Relaxed structures: P42/mnm TaO2(100) on Fm-3m Au(111)

2 cells of TaO2(100) on 4 of Au(111), with [01-1] along [10-1]; the film is strained by +1.9% and +1.8% in the plane and −2.7% along its normal. The learned potential PET-MAD placed the film on the substrate, for up to three pairs of terminations. DFT then relaxed up to 6 Å on each side of the interface, with the rest of the substrate held and the rest of the film rigid, and the same atoms of each slab alone.

The strained slab of P42/mnm TaO2(100) alone (20 O and 10 Ta atoms), relaxed in r2SCAN+rVV10:
30
Lattice="5.8147 0 0 -2.9074 5.0357 0 0 0 25.6" pbc="T T F"
O 0.69 1.909 6.942
O -0.854 4.654 6.959
Ta -0.338 3.132 7.926
Ta 0.9 0.495 8.37
O 4.969 1.409 8.823
O 3.696 3.557 8.775
O 0.845 3.822 9.215
O 2.209 1.242 9.442
Ta 4.102 0.492 10.407
Ta 2.507 3.263 10.401
O 4.206 2.41 11.402
O 2.775 4.924 11.588
O 1.288 2.419 11.732
O -0.138 4.919 11.751
Ta 1.128 0.63 12.831
Ta -0.326 3.148 12.831
O -0.496 1.369 13.917
O -1.949 3.887 13.917
O 2.365 1.344 14.237
O 0.911 3.862 14.237
Ta 4.053 0.643 15.236
Ta 2.6 3.161 15.236
O 4.249 2.435 16.346
O 2.796 4.952 16.346
O 1.451 2.494 16.792
O -0.002 5.011 16.792
Ta 1.136 0.638 17.59
Ta -0.318 3.156 17.59
O 0.11 1.722 18.828
O -1.344 4.24 18.828
